Relaxed structures from a DFT study of the aqueous cleavage of the Ge-Ge bond of GeH(OH)2-GeH3 (a cluster model of germanium) by OH⁻; 3 further explicit waters

They can include metastable forms and fragments. Learned potentials proposed many of the starting structures.

The reactants' complex (2 Ge, 13 H and 6 O atoms, charge -1, singlet), relaxed in B3LYP-D4 in a continuum of water:
21
pbc="F F F"
O -0.65 0.083 1.578
Ge -0.102 -1.361 0.563
O -0.27 -0.961 -1.14
Ge 2.231 -1.799 1.147
O 1.186 1.1 -1.689
O -3.148 0.85 0.644
O 1.078 2.145 0.817
O -2.571 -0.071 -1.938
H -0.062 0.854 1.394
H -1.116 -2.444 1.009
H 0.633 0.256 -1.5
H 3.112 -0.601 0.736
H 2.404 -2.025 2.664
H 2.758 -3.052 0.414
H 2.074 0.782 -1.909
H -3.039 0.575 -0.295
H -2.28 0.609 1.045
H 0.629 3.001 0.752
H 1.161 1.826 -0.121
H -2.366 0.662 -2.538
H -1.662 -0.427 -1.635

The products' complex (2 Ge, 13 H and 6 O atoms, charge -1, singlet), relaxed in B3LYP-D4 in a continuum of water:
21
pbc="F F F"
O 0.918 0.39 -2.332
Ge -0.905 0.351 -2.234
O -1.38 -1.395 -2.18
Ge 2.145 -0.369 1.527
O -1.458 1.226 -0.844
O 0.156 2.995 0.266
O -1.82 -0.045 1.384
O -1.113 -2.458 0.385
H 1.318 0.37 -1.447
H -1.363 0.836 -3.615
H -1.262 -1.791 -1.282
H 3.502 -0.474 2.246
H 1.058 0.046 2.533
H 1.79 -1.729 0.903
H 2.246 0.691 0.415
H -0.438 2.316 -0.182
H 0.92 2.482 0.568
H -1.671 0.46 0.511
H -1.117 0.264 1.975
H -1.358 -1.606 0.837
H -0.166 -2.563 0.565

An intermediate (2 Ge, 13 H and 6 O atoms, charge -1, singlet), relaxed in B3LYP-D4 in a continuum of water:
21
pbc="F F F"
O -0.389 0.584 1.216
Ge -0.552 -0.536 -0.266
O 0.926 -1.613 0.501
Ge -2.233 -2.29 -0.046
O 1.824 2.091 0.543
O -0.104 2.92 -1.462
O -1.785 0.787 -1.112
O 3.201 -0.309 0.061
H -1.091 1.253 1.174
H 0.365 -0.314 -1.487
H 0.751 -1.878 1.416
H -1.96 -3.176 1.191
H -3.654 -1.699 0.092
H -2.232 -3.213 -1.286
H 2.43 1.35 0.314
H -0.765 2.19 -1.339
H 0.628 2.679 -0.857
H -2.601 0.915 -0.605
H 1.039 1.611 0.901
H 2.375 -0.84 0.279
H 3.827 -0.512 0.771

An intermediate (2 Ge, 13 H and 6 O atoms, charge -1, singlet), relaxed in B3LYP-D4 in a continuum of water:
21
pbc="F F F"
O -0.536 -2.388 -0.083
Ge 1.15 -1.97 0.327
O 2.083 -1.581 -1.149
Ge -1.869 0.665 2.142
O -1.62 -0.275 -1.443
O 0.867 0.696 -2.174
O 1.753 1.883 0.084
O 1.162 -0.479 1.339
H -0.98 -1.648 -0.576
H 1.815 -3.152 1.019
H 1.705 -0.799 -1.618
H -2.368 1.968 2.927
H -2.586 1.093 0.764
H -3.095 -0.248 2.62
H -1.939 0.289 -0.713
H 1.187 1.278 -1.437
H 1.08 1.155 -3.001
H 1.584 1.045 0.584
H 1.141 2.528 0.471
H 0.249 -0.211 1.663
H -0.784 0.151 -1.749
